Relaxed structures from a DFT study of interstitial Cu at the 30° Shockley partial in Ge (Fd-3m)

They can include metastable forms and reference structures, such as a clean host or a free molecule. Learned potentials proposed many of the starting structures, and made any amorphous part.

The defect in the perfect supercell (CuGe576, charge +1), relaxed in r2SCAN:
577
Lattice="20.8635 -19.6703 0 20.8635 19.6703 0 0 0 16.0607" pbc="T T T"
Ge 20.866 -17.206 0
Ge 23.184 -16.39 0
Ge 16.227 -13.929 0
Ge 23.181 -13.932 0
Ge 18.545 -13.112 0
Ge 25.499 -13.114 0
Ge 11.59 -10.652 0
Ge 18.544 -10.654 0
Ge 25.495 -10.656 0.001
Ge 13.908 -9.834 0
Ge 20.862 -9.835 0
Ge 27.813 -9.837 0.002
Ge 13.908 -7.376 0
Ge 20.86 -7.377 0
Ge 27.8 -7.379 0.006
Ge 9.274 -6.556 0
Ge 16.226 -6.557 0
Ge 23.177 -6.557 0.001
Ge 30.111 -6.547 0.028
Ge 9.274 -4.098 0
Ge 16.227 -4.099 0
Ge 23.178 -4.099 0
Ge 30.116 -4.09 0.005
Ge 37.161 -4.046 0.043
Ge 4.641 -3.278 -0.001
Ge 11.592 -3.279 0
Ge 18.544 -3.28 0
Ge 25.495 -3.277 0
Ge 32.431 -3.263 0.007
Ge 4.638 -0.82 0
Ge 11.591 -0.821 0
Ge 18.545 -0.822 0
Ge 25.496 -0.819 0
Ge 32.44 -0.805 0.005
Ge 39.415 -0.805 0.001
Ge 0.009 0.006 0
Ge 6.955 -0.001 0
Ge 13.909 -0.002 0
Ge 20.862 -0.001 0
Ge 27.812 0.003 0.001
Ge 34.755 0.019 0.028
Ge 6.953 2.457 0
Ge 13.909 2.456 0
Ge 20.864 2.457 0
Ge 27.816 2.461 0
Ge 34.769 2.476 0.005
Ge 9.272 3.274 0
Ge 16.228 3.273 -0.001
Ge 23.181 3.278 0
Ge 30.133 3.282 0
Ge 37.091 3.283 0.001
Ge 9.268 5.731 0
Ge 16.23 5.731 -0.001
Ge 23.183 5.736 0
Ge 30.135 5.74 0
Ge 11.588 6.545 0
Ge 18.547 6.551 0.001
Ge 25.5 6.557 0
Ge 32.453 6.56 0.001
Ge 11.578 9.003 0.001
Ge 18.553 9.009 0
Ge 25.502 9.015 -0.001
Ge 20.87 9.83 -0.001
Ge 27.819 9.836 0
Ge 13.882 12.209 0.043
Ge 20.871 12.288 0
Ge 27.82 12.294 0
Ge 16.301 13.061 0.038
Ge 23.187 13.113 0.001
Ge 23.187 15.571 -0.001
Ge 19.706 -16.389 2.008
Ge 19.704 -13.931 2.008
Ge 26.657 -13.934 2.008
Ge 15.067 -13.11 2.008
Ge 22.022 -13.113 2.008
Ge 15.067 -10.652 2.008
Ge 22.02 -10.655 2.008
Ge 28.972 -10.659 2.008
Ge 10.432 -9.833 2.008
Ge 17.385 -9.834 2.008
Ge 24.337 -9.836 2.008
Ge 10.432 -7.375 2.008
Ge 17.385 -7.376 2.008
Ge 24.332 -7.378 2.01
Ge 31.281 -7.384 2.021
Ge 12.75 -6.556 2.008
Ge 19.702 -6.557 2.008
Ge 26.647 -6.556 2.013
Ge 33.598 -6.564 2.028
Ge 5.798 -4.098 2.007
Ge 12.75 -4.098 2.007
Ge 19.703 -4.099 2.007
Ge 26.649 -4.098 2.01
Ge 33.617 -4.101 1.996
Ge 8.116 -3.278 2.007
Ge 15.068 -3.279 2.007
Ge 22.02 -3.278 2.008
Ge 28.964 -3.272 2.014
Ge 35.932 -3.263 2.028
Ge 1.163 -0.817 2.009
Ge 8.114 -0.82 2.007
Ge 15.068 -0.821 2.007
Ge 22.021 -0.82 2.008
Ge 28.969 -0.815 2.01
Ge 35.933 -0.805 2.021
Ge 3.481 0.001 2.008
Ge 10.432 -0.002 2.007
Ge 17.386 -0.003 2.007
Ge 24.338 0.001 2.008
Ge 31.285 0.009 2.014
Ge 38.253 0.005 2.012
Ge 3.478 2.459 2.008
Ge 10.431 2.456 2.008
Ge 17.387 2.455 2.007
Ge 24.34 2.459 2.008
Ge 31.291 2.467 2.009
Ge 38.251 2.464 2.008
Ge 5.796 3.278 2.008
Ge 12.75 3.273 2.008
Ge 19.705 3.275 2.008
Ge 26.657 3.28 2.008
Ge 33.608 3.288 2.013
Ge 12.748 5.731 2.009
Ge 19.707 5.733 2.009
Ge 26.659 5.738 2.008
Ge 33.611 5.745 2.01
Ge 15.069 6.544 2.009
Ge 8.112 6.553 2.008
Ge 22.024 6.554 2.007
Ge 28.976 6.559 2.007
Ge 15.073 9.002 2.016
Ge 22.027 9.012 2.008
Ge 28.978 9.017 2.007
Ge 10.428 9.829 2.012
Ge 17.391 9.819 2.011
Ge 24.344 9.835 2.007
Ge 24.345 12.293 2.008
Ge 19.72 13.113 2.011
Ge 26.662 13.114 2.008
Ge 19.718 15.571 2.016
Ge 22.034 16.395 2.009
Ge 17.408 12.277 2.081
Ge 20.865 -17.209 4.016
Ge 23.183 -16.391 4.015
Ge 16.227 -13.93 4.015
Ge 23.181 -13.933 4.015
Ge 18.545 -13.112 4.015
Ge 25.499 -13.114 4.016
Ge 11.59 -10.651 4.016
Ge 18.544 -10.654 4.015
Ge 25.497 -10.656 4.015
Ge 13.909 -9.833 4.015
Ge 20.862 -9.835 4.015
Ge 27.814 -9.837 4.016
Ge 13.909 -7.375 4.015
Ge 20.859 -7.377 4.016
Ge 27.809 -7.379 4.018
Ge 9.274 -6.556 4.015
Ge 16.226 -6.556 4.015
Ge 23.176 -6.557 4.017
Ge 30.125 -6.556 4.025
Ge 9.274 -4.098 4.015
Ge 16.227 -4.098 4.015
Ge 23.177 -4.099 4.016
Ge 30.132 -4.098 4.013
Ge 37.095 -4.091 4.028
Ge 4.642 -3.277 4.015
Ge 11.592 -3.279 4.015
Ge 18.544 -3.279 4.015
Ge 25.493 -3.277 4.017
Ge 32.452 -3.277 4.007
Ge 4.639 -0.819 4.015
Ge 11.591 -0.821 4.015
Ge 18.545 -0.821 4.015
Ge 25.495 -0.819 4.016
Ge 32.452 -0.817 4.013
Ge 39.413 -0.815 4.018
Ge 0.004 0.003 4.016
Ge 6.956 0 4.015
Ge 13.909 -0.002 4.015
Ge 20.862 -0.001 4.016
Ge 27.811 0.004 4.018
Ge 34.767 0.009 4.025
Ge 6.955 2.458 4.015
Ge 13.909 2.455 4.016
Ge 20.864 2.457 4.016
Ge 27.815 2.462 4.016
Ge 34.771 2.467 4.018
Ge 9.273 3.276 4.015
Ge 16.228 3.272 4.015
Ge 23.181 3.278 4.015
Ge 30.132 3.284 4.017
Ge 37.09 3.282 4.016
Ge 9.271 5.734 4.016
Ge 16.23 5.73 4.017
Ge 23.183 5.736 4.015
Ge 30.135 5.741 4.016
Ge 18.547 6.55 4.017
Ge 11.589 6.551 4.016
Ge 25.5 6.557 4.015
Ge 32.452 6.562 4.017
Ge 11.587 9.009 4.018
Ge 18.552 9.008 4.022
Ge 25.502 9.015 4.015
Ge 13.905 9.828 4.016
Ge 20.868 9.832 4.015
Ge 27.819 9.836 4.015
Ge 13.903 12.286 4.028
Ge 20.873 12.29 4.021
Ge 27.82 12.294 4.015
Ge 16.213 13.123 4.048
Ge 23.189 13.114 4.017
Ge 23.189 15.572 4.017
Ge 18.55 16.398 4.016
Ge 19.705 -16.39 6.023
Ge 19.704 -13.932 6.023
Ge 26.657 -13.934 6.023
Ge 15.067 -13.111 6.023
Ge 22.022 -13.113 6.023
Ge 15.067 -10.653 6.023
Ge 22.02 -10.655 6.023
Ge 28.973 -10.658 6.023
Ge 10.432 -9.832 6.023
Ge 17.385 -9.834 6.023
Ge 24.338 -9.836 6.023
Ge 10.433 -7.375 6.023
Ge 17.384 -7.376 6.023
Ge 24.335 -7.378 6.024
Ge 31.289 -7.38 6.028
Ge 12.75 -6.556 6.023
Ge 19.701 -6.557 6.023
Ge 26.652 -6.557 6.025
Ge 33.605 -6.557 6.027
Ge 5.8 -4.098 6.022
Ge 12.751 -4.098 6.022
Ge 19.702 -4.099 6.023
Ge 26.655 -4.098 6.022
Ge 33.613 -4.099 6.013
Ge 8.117 -3.278 6.023
Ge 15.068 -3.279 6.023
Ge 22.019 -3.279 6.023
Ge 28.973 -3.276 6.021
Ge 35.928 -3.271 6.027
Ge 1.162 -0.818 6.023
Ge 8.115 -0.82 6.023
Ge 15.068 -0.821 6.023
Ge 22.02 -0.821 6.023
Ge 28.973 -0.818 6.022
Ge 35.931 -0.813 6.028
Ge 3.48 0.001 6.023
Ge 10.433 -0.001 6.023
Ge 17.386 -0.003 6.023
Ge 24.337 0.001 6.023
Ge 31.291 0.002 6.021
Ge 38.25 0.004 6.024
Ge 3.478 2.459 6.023
Ge 10.432 2.457 6.023
Ge 17.387 2.454 6.023
Ge 24.34 2.459 6.023
Ge 31.294 2.461 6.021
Ge 38.25 2.462 6.023
Ge 5.796 3.278 6.023
Ge 12.75 3.275 6.023
Ge 19.705 3.275 6.024
Ge 26.656 3.281 6.023
Ge 33.61 3.284 6.024
Ge 12.75 5.732 6.023
Ge 19.707 5.733 6.025
Ge 26.659 5.739 6.023
Ge 33.612 5.742 6.024
Ge 8.112 6.555 6.023
Ge 15.068 6.55 6.022
Ge 22.024 6.555 6.023
Ge 28.976 6.56 6.023
Ge 15.07 9.008 6.02
Ge 22.026 9.013 6.023
Ge 28.978 9.018 6.022
Ge 10.427 9.833 6.024
Ge 17.387 9.831 6.024
Ge 24.343 9.835 6.023
Ge 17.392 12.289 6.038
Ge 24.345 12.293 6.025
Ge 19.708 13.114 6.024
Ge 26.662 13.114 6.023
Ge 19.712 15.572 6.02
Ge 22.029 16.394 6.021
Ge 20.864 -17.21 8.03
Ge 23.182 -16.391 8.03
Ge 16.227 -13.93 8.03
Ge 23.18 -13.933 8.03
Ge 18.545 -13.112 8.03
Ge 25.498 -13.114 8.03
Ge 11.591 -10.652 8.03
Ge 18.544 -10.654 8.03
Ge 25.496 -10.656 8.03
Ge 13.909 -9.834 8.03
Ge 20.862 -9.835 8.03
Ge 27.814 -9.837 8.03
Ge 13.909 -7.376 8.03
Ge 20.86 -7.377 8.03
Ge 27.811 -7.379 8.031
Ge 9.275 -6.556 8.03
Ge 16.226 -6.557 8.031
Ge 23.177 -6.557 8.03
Ge 30.128 -6.557 8.032
Ge 9.275 -4.098 8.03
Ge 16.227 -4.099 8.03
Ge 23.178 -4.099 8.03
Ge 30.131 -4.099 8.028
Ge 37.098 -4.099 8.024
Ge 4.641 -3.277 8.029
Ge 11.593 -3.279 8.03
Ge 18.544 -3.28 8.03
Ge 25.495 -3.277 8.028
Ge 32.447 -3.274 8.014
Ge 4.638 -0.819 8.03
Ge 11.592 -0.821 8.03
Ge 18.545 -0.823 8.03
Ge 25.497 -0.819 8.03
Ge 32.453 -0.816 8.028
Ge 39.412 -0.818 8.028
Ge 0.003 0.002 8.03
Ge 6.956 0 8.03
Ge 13.909 -0.002 8.03
Ge 20.862 -0.002 8.031
Ge 27.813 0.003 8.029
Ge 34.769 0.007 8.032
Ge 6.955 2.458 8.03
Ge 13.909 2.456 8.03
Ge 20.864 2.456 8.03
Ge 27.816 2.461 8.03
Ge 34.772 2.465 8.031
Ge 9.273 3.276 8.03
Ge 16.228 3.273 8.029
Ge 23.181 3.278 8.03
Ge 30.133 3.282 8.028
Ge 37.09 3.282 8.03
Ge 9.271 5.734 8.03
Ge 16.229 5.731 8.028
Ge 23.184 5.735 8.03
Ge 30.135 5.74 8.029
Ge 11.589 6.553 8.03
Ge 18.546 6.554 8.031
Ge 25.5 6.557 8.03
Ge 32.453 6.561 8.03
Ge 11.589 9.011 8.028
Ge 18.549 9.013 8.031
Ge 25.503 9.015 8.03
Ge 13.908 9.829 8.024
Ge 20.866 9.833 8.03
Ge 27.82 9.836 8.03
Ge 13.911 12.286 8.024
Ge 20.867 12.291 8.031
Ge 27.821 12.294 8.03
Ge 16.226 13.114 8.039
Ge 23.184 13.114 8.031
Ge 23.188 15.572 8.028
Ge 18.551 16.395 8.024
Ge 19.705 -16.389 10.037
Ge 19.704 -13.931 10.037
Ge 26.657 -13.934 10.037
Ge 15.067 -13.111 10.037
Ge 22.022 -13.113 10.037
Ge 15.068 -10.653 10.038
Ge 22.02 -10.655 10.038
Ge 28.972 -10.658 10.037
Ge 10.432 -9.833 10.038
Ge 17.386 -9.834 10.038
Ge 24.337 -9.836 10.037
Ge 10.432 -7.375 10.038
Ge 17.385 -7.376 10.038
Ge 24.334 -7.378 10.038
Ge 31.289 -7.382 10.036
Ge 12.75 -6.557 10.038
Ge 19.702 -6.557 10.038
Ge 26.65 -6.556 10.036
Ge 33.607 -6.565 10.023
Ge 5.801 -4.098 10.036
Ge 12.75 -4.099 10.038
Ge 19.703 -4.099 10.038
Ge 26.651 -4.098 10.036
Ge 33.626 -4.108 10.003
Ge 8.117 -3.278 10.037
Ge 15.068 -3.28 10.038
Ge 22.02 -3.279 10.038
Ge 28.967 -3.274 10.031
Ge 35.936 -3.271 10.023
Ge 1.162 -0.818 10.037
Ge 8.115 -0.82 10.038
Ge 15.068 -0.822 10.038
Ge 22.021 -0.821 10.038
Ge 28.971 -0.816 10.037
Ge 35.934 -0.813 10.036
Ge 3.48 0.001 10.037
Ge 10.433 -0.001 10.038
Ge 17.386 -0.004 10.037
Ge 24.338 0.001 10.037
Ge 31.287 0.008 10.031
Ge 38.252 0.005 10.034
Ge 3.478 2.459 10.037
Ge 10.432 2.457 10.037
Ge 17.388 2.453 10.036
Ge 24.34 2.459 10.037
Ge 31.292 2.466 10.036
Ge 38.251 2.463 10.036
Ge 5.796 3.278 10.037
Ge 12.75 3.275 10.038
Ge 19.705 3.274 10.037
Ge 26.657 3.28 10.037
Ge 33.61 3.286 10.036
Ge 12.749 5.733 10.037
Ge 19.708 5.732 10.036
Ge 26.659 5.738 10.037
Ge 33.612 5.743 10.038
Ge 15.069 6.548 10.035
Ge 8.111 6.554 10.037
Ge 22.024 6.554 10.037
Ge 28.976 6.558 10.037
Ge 15.072 9.005 10.027
Ge 22.028 9.012 10.034
Ge 28.978 9.017 10.037
Ge 10.427 9.83 10.034
Ge 17.387 9.832 10.039
Ge 24.344 9.835 10.037
Ge 17.388 12.292 10.044
Ge 24.346 12.293 10.036
Ge 19.707 13.113 10.038
Ge 26.663 13.114 10.037
Ge 19.714 15.571 10.027
Ge 22.03 16.394 10.034
Ge 20.864 -17.208 12.044
Ge 23.183 -16.391 12.045
Ge 16.227 -13.929 12.045
Ge 23.18 -13.933 12.045
Ge 18.545 -13.111 12.045
Ge 25.498 -13.115 12.045
Ge 11.591 -10.652 12.046
Ge 18.544 -10.654 12.046
Ge 25.495 -10.657 12.045
Ge 13.909 -9.834 12.046
Ge 20.862 -9.835 12.046
Ge 27.813 -9.838 12.043
Ge 13.909 -7.376 12.046
Ge 20.86 -7.377 12.046
Ge 27.805 -7.38 12.044
Ge 9.274 -6.556 12.046
Ge 16.226 -6.557 12.046
Ge 23.178 -6.557 12.046
Ge 30.121 -6.556 12.036
Ge 9.274 -4.098 12.045
Ge 16.227 -4.099 12.046
Ge 23.178 -4.099 12.046
Ge 30.119 -4.099 12.041
Ge 37.104 -4.092 12.023
Ge 4.644 -3.277 12.043
Ge 11.592 -3.279 12.046
Ge 18.545 -3.28 12.045
Ge 25.495 -3.277 12.044
Ge 32.431 -3.262 11.971
Ge 4.639 -0.819 12.044
Ge 11.591 -0.821 12.045
Ge 18.545 -0.822 12.045
Ge 25.496 -0.819 12.045
Ge 32.448 -0.804 12.041
Ge 39.412 -0.814 12.04
Ge 0.004 0.004 12.044
Ge 6.956 0 12.045
Ge 13.909 -0.003 12.045
Ge 20.862 -0.001 12.046
Ge 27.812 0.004 12.044
Ge 34.767 0.013 12.036
Ge 6.954 2.458 12.045
Ge 13.909 2.455 12.045
Ge 20.864 2.457 12.045
Ge 27.815 2.462 12.045
Ge 34.771 2.472 12.044
Ge 9.273 3.276 12.045
Ge 16.228 3.27 12.043
Ge 23.181 3.278 12.045
Ge 30.133 3.282 12.044
Ge 37.091 3.284 12.043
Ge 9.27 5.734 12.045
Ge 16.231 5.727 12.039
Ge 23.183 5.736 12.045
Ge 30.135 5.74 12.045
Ge 18.548 6.549 12.043
Ge 11.588 6.551 12.045
Ge 25.5 6.557 12.045
Ge 32.453 6.56 12.046
Ge 11.586 9.01 12.041
Ge 18.555 9.006 12.038
Ge 25.502 9.015 12.044
Ge 13.906 9.82 12.031
Ge 20.87 9.83 12.042
Ge 27.819 9.836 12.045
Ge 13.907 12.278 12.023
Ge 20.875 12.287 12.037
Ge 27.82 12.294 12.045
Ge 23.19 13.113 12.043
Ge 23.192 15.571 12.039
Ge 18.558 16.398 12.031
Ge 16.222 13.116 12.056
Ge 33.541 -6.61 14.007
Ge 33.538 -4.046 14.013
Ge 35.957 -3.194 14.008
Ge 15.071 6.539 14.047
Ge 15.085 8.996 14.024
Ge 17.399 9.82 14.047
Ge 17.408 12.277 14.044
Ge 19.722 13.105 14.047
Ge 19.728 15.562 14.024
Ge 22.039 16.394 14.047
Ge 19.708 -16.387 14.053
Ge 19.705 -13.929 14.053
Ge 26.655 -13.936 14.053
Ge 15.067 -13.111 14.053
Ge 22.023 -13.112 14.053
Ge 15.067 -10.653 14.053
Ge 22.02 -10.654 14.053
Ge 28.966 -10.662 14.053
Ge 10.432 -9.833 14.053
Ge 17.385 -9.835 14.053
Ge 24.338 -9.835 14.053
Ge 10.432 -7.375 14.053
Ge 17.385 -7.377 14.053
Ge 24.335 -7.377 14.054
Ge 31.219 -7.392 14.072
Ge 12.75 -6.556 14.053
Ge 19.702 -6.557 14.053
Ge 26.652 -6.556 14.054
Ge 5.799 -4.098 14.052
Ge 12.75 -4.098 14.053
Ge 19.703 -4.099 14.053
Ge 26.652 -4.098 14.052
Ge 8.116 -3.278 14.053
Ge 15.068 -3.28 14.053
Ge 22.02 -3.279 14.053
Ge 28.968 -3.272 14.052
Ge 1.162 -0.818 14.051
Ge 8.114 -0.82 14.053
Ge 15.068 -0.822 14.053
Ge 22.021 -0.821 14.053
Ge 28.97 -0.815 14.053
Ge 35.92 -0.744 14.072
Ge 3.48 0.001 14.052
Ge 10.432 -0.002 14.053
Ge 17.386 -0.003 14.053
Ge 24.338 0.001 14.053
Ge 31.287 0.006 14.052
Ge 38.261 0.012 14.051
Ge 3.477 2.459 14.053
Ge 10.431 2.456 14.053
Ge 17.387 2.455 14.052
Ge 24.34 2.459 14.053
Ge 31.292 2.465 14.052
Ge 38.252 2.47 14.053
Ge 5.795 3.277 14.053
Ge 12.75 3.273 14.052
Ge 19.704 3.275 14.053
Ge 26.657 3.28 14.053
Ge 33.61 3.284 14.054
Ge 12.749 5.732 14.051
Ge 19.707 5.734 14.053
Ge 26.659 5.738 14.053
Ge 33.612 5.742 14.054
Ge 8.11 6.551 14.053
Ge 22.024 6.554 14.053
Ge 28.976 6.559 14.053
Ge 22.027 9.012 14.051
Ge 28.978 9.017 14.053
Ge 10.423 9.819 14.051
Ge 24.344 9.835 14.052
Ge 24.345 12.293 14.053
Ge 26.662 13.114 14.053
Cu 35.351 -5.329 15.053
Ge 13.919 9.759 16.041
Ge 18.62 16.407 16.041
